Relaxed surfaces of Nb3I4Te2 (C2/m)

Miller indices refer to the conventional cell with roughly a = 15.1 Å, b = 11.2 Å, c = 6.6 Å, beta = 102.0°. A slab's termination, or an adsorbate's site, needn't be the most stable one. Unless it was free, the lattice is the bulk crystal's, which may come from another functional.

A (100) slab (16 I, 12 Nb and 8 Te atoms), relaxed in r2SCAN+D4:
36
Lattice="6.5821 0 0 0 11.1719 0 0 0 26.3358" pbc="T T F"
I 6.356 0 7.334
Te 6.393 3.714 7.43
Te 6.393 7.458 7.43
I 3.067 1.849 7.907
I 3.067 9.323 7.907
I 3.082 5.586 8.007
Nb 0.362 1.811 9.403
Nb 0.36 5.586 9.365
Nb 0.362 9.361 9.403
Nb 4.637 0 9.558
Nb 4.649 3.579 9.562
Nb 4.649 7.593 9.562
I 1.979 0 11.025
I 1.93 3.697 11.014
I 1.93 7.475 11.014
I 5.17 5.586 11.515
Te 5.247 1.813 11.578
Te 5.247 9.359 11.578
Te 1.335 1.813 14.758
I 1.412 5.586 14.821
Te 1.335 9.359 14.758
I 4.603 0 15.311
I 4.652 3.697 15.321
I 4.652 7.475 15.321
Nb 1.945 0 16.778
Nb 1.933 3.579 16.774
Nb 1.933 7.593 16.774
Nb 6.22 1.811 16.932
Nb 6.22 9.361 16.932
Nb 6.222 5.586 16.97
I 3.5 5.586 18.329
I 3.515 1.849 18.429
I 3.515 9.323 18.429
Te 0.19 3.714 18.905
Te 0.19 7.458 18.905
I 0.226 0 19.002
